Relaxed structures: amorphous Co50Fe40B10

A learned potential made each cell by melting and quenching, and DFT then relaxed it at 0 K.

A cell of the glass, with its volume free (10 B, 50 Co and 40 Fe atoms), relaxed in r2SCAN:
100
Lattice="10.2716 0 0 0 10.2716 0 0 0 10.2716" pbc="T T T"
Co 4.525 8.603 0.126
Co 9.454 1.799 0.215
B 3.418 0.068 0.285
Fe 1.033 5.469 0.533
Fe 1.469 3.001 0.676
Fe 3.539 4.408 0.835
Co 0.374 7.707 0.814
Co 9.442 9.714 0.864
Co 5.266 2.532 0.959
Co 8.682 5.766 1.01
Co 6.773 9.131 1.117
Co 3.044 6.792 1.186
Fe 6.128 6.97 1.22
Fe 5.834 4.671 1.25
Fe 7.288 1.095 1.414
Co 4.954 0.148 1.657
Co 3.078 1.551 1.665
Fe 7.781 3.454 1.817
Co 2.509 9.352 1.927
Fe 0.688 0.897 2.024
Co 10.115 3.648 2.145
B 9.095 1.792 2.223
Fe 8.399 7.959 2.378
Co 4.616 8.23 2.549
Fe 10.227 6.169 2.698
B 1.604 2.681 2.822
Co 1.946 4.843 2.752
Co 7.379 5.687 2.923
Fe 3.709 3.405 3.029
Co 5.429 1.845 3.149
Co 4.542 5.836 3.057
Fe 0.506 8.602 3.176
Co 8.981 10.254 3.244
Fe 2.388 7.078 3.451
Co 6.665 9.846 3.639
Fe 7.641 1.942 3.737
Co 6.419 7.474 3.915
Co 4.214 10.184 3.862
Co 2.147 1.006 3.956
Fe 6.014 3.993 4.044
Fe 10.092 2.003 4.114
Fe 8.966 4.322 4.094
B 2.485 9.13 4.248
Co 8.851 6.731 4.599
Fe 1.634 3.428 4.771
Co 4.152 7.867 4.946
Co 3.369 5.019 4.997
Fe 0.851 5.868 4.999
Co 3.804 2.291 5.113
Co 8.589 8.862 5.068
Fe 0.658 9.927 5.093
B 5.153 6.105 5.331
B 5.313 9.472 5.417
Fe 5.905 1.346 5.46
Co 7.062 5.524 5.563
B 9.992 3.35 5.746
Fe 7.792 3.13 5.767
B 7.003 9.869 5.811
Co 8.733 0.909 5.911
Fe 2.077 7.785 5.959
Co 3.326 10.167 6.085
Co 6.284 7.843 6.205
Fe 0.94 1.676 6.446
Fe 5.373 3.864 6.415
Co 9.23 5.206 6.423
Co 10.109 7.573 6.616
B 9.891 9.634 6.8
Fe 2.968 3.266 7.127
Fe 1.021 4.553 7.098
Co 3.499 5.656 7.17
Co 5.684 9.921 7.443
Co 4.575 1.711 7.457
Fe 8.038 9.189 7.467
Co 9.325 2.97 7.646
Co 5.706 6.033 7.563
Co 7.976 6.84 7.568
Co 4.025 8.023 7.611
Co 1.528 9.524 7.565
Fe 7.054 1.718 7.693
B 2.44 1.219 7.83
Fe 7.473 4.367 7.853
Co 1.692 6.815 8.258
Fe 9.679 0.745 8.365
Co 3.603 10.094 8.591
Co 1.093 2.63 8.72
Fe 9.763 6.058 8.869
Co 6.203 8.066 8.9
Fe 10.031 8.628 8.856
Fe 5.175 3.774 8.961
Co 2.436 4.596 9.107
Fe 4.366 6.294 9.52
Fe 7.715 10.263 9.53
Fe 3.39 2.17 9.559
Co 6.972 5.67 9.639
Fe 5.513 0.809 9.664
Co 7.338 2.797 9.753
Fe 2.283 8.448 9.795
Fe 1.431 0.505 9.925
Co 9.444 4.015 9.883
Co 8.218 7.733 10.032

A cell of the glass, with its volume free (10 B, 50 Co and 40 Fe atoms), relaxed in r2SCAN:
100
Lattice="10.2611 0 0 0 10.2611 0 0 0 10.2611" pbc="T T T"
Co 0.92 3.632 0.162
Fe 6.033 4.517 0.168
B 5.721 6.792 0.445
Fe 0.566 1.178 0.639
Fe 3.375 3.961 0.584
Co 3.998 8.203 0.552
Fe 7.762 0.305 0.756
Co 1.831 9 0.919
Co 2.024 6.535 0.974
Fe 2.969 1.273 1.182
Co 9.14 2.732 1.197
Co 9.839 9.44 1.218
Fe 5.325 0.209 1.254
Fe 6.815 2.297 1.446
B 4.719 2.512 1.525
Fe 9.863 7.127 1.601
Fe 4.298 5.919 1.782
Fe 8.507 4.839 1.92
Fe 7.597 8.418 1.863
Co 0.748 4.794 2.131
Co 6.699 6.231 2.159
B 3.147 7.632 2.379
Co 1.168 2.568 2.519
Fe 5.259 8.162 2.48
Fe 5.772 4.056 2.611
Co 3.393 9.658 2.731
Fe 9.226 1.062 2.784
Co 1.102 0.055 2.952
Fe 3.341 3.577 2.99
Co 1.291 7.964 3.102
B 8.363 6.834 3.175
Co 7.107 0.032 3.3
B 2.694 1.355 3.308
Co 2.501 5.868 3.345
Fe 4.881 1.463 3.397
Co 9.247 8.749 3.554
Co 7.451 2.517 3.653
Co 10.061 6.063 3.782
Fe 9.506 3.458 3.877
Co 7.589 5.145 4.236
Fe 5.165 5.896 4.174
Fe 6.881 7.748 4.249
Co 5.236 9.525 4.532
Fe 3.391 7.881 4.616
Co 0.946 1.625 4.665
Co 1.302 4.18 4.692
Fe 5.493 3.362 4.846
Co 3.102 2.452 5.005
Fe 3.012 0.122 5.069
Co 9.212 0.368 5.068
Co 0.965 9.182 5.206
Co 6.705 1.167 5.394
Co 1.465 6.697 5.363
Fe 3.353 4.922 5.498
Fe 9.33 7.62 5.628
B 4.723 1.433 5.655
Co 7.669 3.571 5.985
Fe 9.688 5.134 5.98
Fe 7.436 9.262 5.996
Co 5.209 7.504 6.118
Co 9.964 2.74 6.274
Fe 7.346 6.381 6.279
B 4.155 3.165 6.494
Fe 5.472 4.974 6.566
B 1.605 5.215 6.744
Co 5.057 9.924 6.81
Co 1.108 0.853 6.924
Co 2.015 3.241 7.01
Fe 2.629 8.883 7.039
Fe 8.357 1.17 7.175
Co 9.893 9.253 7.222
Fe 5.918 2.35 7.314
Co 3.379 6.471 7.285
Fe 3.517 1.305 7.426
Fe 0.743 7.055 7.538
B 8.712 3.303 7.787
Co 0.17 4.44 8.069
Co 8.82 6.19 8.093
Co 7.731 8.355 8.139
Co 7.036 4.381 8.196
Fe 4.216 4.04 8.378
Co 4.687 8.258 8.379
Co 6.072 6.436 8.5
Fe 6.364 0.19 8.678
Co 10.191 2.143 8.728
Co 2.154 5.12 8.912
Fe 1.436 10.087 9.048
Co 9.155 0.084 9.177
Fe 2.349 2.293 9.231
Co 2.335 7.755 9.153
Fe 7.623 2.197 9.362
Co 3.834 10.171 9.421
Co 10.104 8.098 9.477
Fe 4.992 2.136 9.74
Co 8.739 4.23 9.74
Co 4.067 6.115 9.693
Co 0.15 5.843 10.006
B 8.312 8.721 10.15
Fe 7.865 6.578 10.226
Co 6.278 8.649 10.171

A cell of the glass, with its volume free (10 B, 50 Co and 40 Fe atoms), relaxed in r2SCAN:
100
Lattice="10.2685 0 0 0 10.2685 0 0 0 10.2685" pbc="T T T"
Co 9.309 4.347 0.063
Co 8.074 0.163 0.191
Co 10.194 9.581 0.159
Co 2.238 10.255 0.249
Co 1.289 5.619 0.374
Fe 6.309 7.338 0.478
Co 9.7 7.068 0.551
Co 1.794 7.998 0.765
Fe 3.708 6.566 0.931
Co 4.225 8.968 0.93
Fe 2.361 2.136 1.202
Fe 9.044 2.228 1.219
Co 4.558 2.803 1.233
Co 6.987 3.417 1.362
Fe 5.414 5.076 1.384
B 7.244 1.378 1.479
B 4.123 0.722 1.575
Fe 6.345 9.656 1.649
Co 0.398 0.862 1.827
Co 2.953 4.449 1.824
B 9.803 5.455 1.762
Co 0.625 3.707 1.879
Co 7.742 5.823 1.913
Fe 8.268 8.24 2.054
B 8.816 4.034 2.205
Fe 0.313 8.764 2.447
Fe 2.445 10.15 2.612
Co 1.114 6.346 2.726
Co 5.805 1.442 2.762
Co 5.7 7.345 2.842
Fe 3.044 7.88 2.945
Co 8.418 0.438 2.975
B 1.48 2.084 3.095
Fe 3.506 1.988 3.307
Fe 4.089 5.682 3.442
Co 5.176 3.64 3.541
Fe 4.776 9.762 3.508
Fe 7.563 2.836 3.58
B 7.656 6.921 3.667
Fe 9.955 2.711 3.849
Co 9.383 5.141 3.793
Co 1.726 4.221 3.873
Co 7.019 9.051 4.085
Fe 0.381 0.347 4.241
Co 6.834 5.165 4.229
Co 9.332 7.683 4.436
Co 1.377 8.252 4.574
B 0.498 6.191 4.749
B 8.725 1.508 4.946
Fe 4.357 7.73 4.965
Fe 2.848 10.022 4.982
Co 6.706 0.917 5.077
Co 2.534 6.197 5.069
Fe 1.899 2.1 5.187
Co 4.49 1.628 5.332
Co 3.499 3.88 5.321
Co 8.819 9.886 5.543
Co 8.507 3.513 5.64
Co 6.76 7.359 5.569
Co 6.103 3.222 5.748
Fe 0.625 4.319 5.99
Fe 8.556 5.789 6.032
Fe 5.299 5.534 6.149
Co 4.913 9.664 6.207
Co 10.205 1.7 6.525
Co 0.838 9.63 6.515
Co 0.756 6.783 6.7
Fe 2.659 8.234 6.792
Fe 9.06 8.005 6.935
Fe 7.899 1.699 7.031
Co 3.018 0.879 7.055
Fe 7.055 9.427 7.054
Co 3.009 5.435 7.197
Fe 4.306 3.431 7.434
Co 4.819 7.621 7.436
Co 1.834 2.983 7.582
Fe 6.99 4.25 7.626
Fe 5.532 1.283 7.689
Co 9.403 3.709 7.903
Fe 6.951 6.863 7.946
Co 9.219 10.024 8.101
Co 1.268 0.564 8.544
Co 1.038 5.129 8.456
Fe 9.214 6.09 8.503
B 7.314 0.563 8.691
Fe 0.694 8.209 8.72
Fe 3.674 9.574 8.715
Co 5.004 5.701 8.945
Fe 2.743 6.929 8.934
Co 9.666 1.716 9.184
Fe 6.024 9.187 9.16
Fe 3.423 1.835 9.252
Co 7.549 2.545 9.384
Co 8.246 8.242 9.417
Fe 5.468 3.436 9.506
B 4.6 7.702 9.537
Fe 3.177 4.351 9.689
Co 1.083 3.079 9.812
Fe 7.254 5.247 9.845
Fe 5.619 1.032 10.255

A cell of the glass, with its volume free (10 B, 50 Co and 40 Fe atoms), relaxed in r2SCAN:
100
Lattice="10.2785 0 0 0 10.2785 0 0 0 10.2785" pbc="T T T"
Co 1.123 1.825 0.077
B 0.018 3.407 0.108
Co 9.955 8.575 0.089
Fe 8.9 0.296 0.392
Fe 0.78 6.143 0.382
Co 3.72 6.434 0.364
Co 4.864 0.958 0.588
Fe 4.701 8.893 0.712
Fe 7.037 2.036 0.764
Co 6.319 4.488 0.849
Co 8.619 6.255 0.834
Co 2.185 8.143 0.899
Co 8.718 3.986 1.219
Co 3.175 4.407 1.207
Fe 6.078 6.881 1.176
Co 0.954 10.169 1.434
Co 6.86 9.762 1.477
Co 0.979 3.933 1.88
Fe 2.621 1.761 2.028
Co 9.638 1.953 1.951
Co 4.829 2.999 2.022
Co 0.199 7.907 2.138
B 3.691 7.572 2.185
B 7.817 0.982 2.529
Fe 4.654 5.569 2.627
Co 2.155 6.17 2.588
Fe 9.244 9.769 2.632
Fe 7.898 7.63 2.658
Co 3.233 9.627 2.728
Fe 9.83 5.879 2.848
Fe 5.369 0.783 2.861
Fe 7.273 5.102 2.86
Co 5.443 8.389 2.956
Co 7.151 2.757 3.071
B 6.199 6.691 3.522
Fe 9.238 3.749 3.655
Co 3.068 3.989 3.661
Fe 1.006 0.13 3.853
Fe 1.06 2.511 3.924
B 1.099 4.655 3.861
Co 7.279 9.712 3.857
Fe 1.381 7.888 4.128
Co 3.35 1.392 4.195
Co 9.023 1.392 4.4
Co 5.181 2.993 4.36
Fe 3.888 7.244 4.369
Co 9.333 8.224 4.425
B 2.236 5.815 4.683
Fe 5.621 5.248 4.868
Co 8.077 5.92 4.903
Fe 5.113 9.684 4.876
Fe 6.646 1.371 5.199
Fe 0.141 5.926 5.182
Fe 6.662 7.737 5.248
Fe 2.846 9.495 5.307
B 3.511 3.058 5.578
Co 7.481 3.571 5.738
Co 1.794 4.096 5.792
Fe 9.884 3.642 5.887
Fe 8.176 9.712 5.977
Fe 1.699 1.513 6.159
Co 0.469 9.577 6.208
Fe 3.706 5.457 6.338
Co 1.994 7.287 6.303
Co 4.304 1.219 6.409
Co 4.63 7.718 6.639
Fe 9.485 1.39 6.741
Co 5.311 3.424 6.731
Fe 9.568 7.573 6.685
Co 8.522 5.374 7.143
Fe 6.141 5.649 7.15
Co 6.063 9.751 7.111
Co 7.254 1.531 7.492
B 8.711 3.261 7.581
Co 7.281 7.726 7.567
Co 2.617 9.299 7.573
Fe 3.085 3.488 7.68
Fe 0.817 5.575 7.675
Fe 0.63 2.921 8.101
Co 2.669 1.291 8.295
Fe 8.754 9.508 8.314
Co 3.016 6.503 8.363
Fe 0.6 0.279 8.6
Fe 5.098 1.9 8.57
Co 1.058 8.023 8.562
Co 4.465 9.832 8.719
Fe 6.963 3.556 8.758
Co 9.259 6.962 8.885
Fe 5.324 7.557 8.951
Co 4.673 4.728 9.07
Co 9.366 4.617 9.171
Co 8.961 2.093 9.291
Fe 7.105 5.873 9.341
Co 6.717 0.101 9.417
B 3.215 8.257 9.433
Co 1.77 4.357 9.572
Co 3.356 2.63 10.099
Co 7.495 8.25 10.081
B 5.316 3.048 10.248
Fe 2.72 10.275 10.247
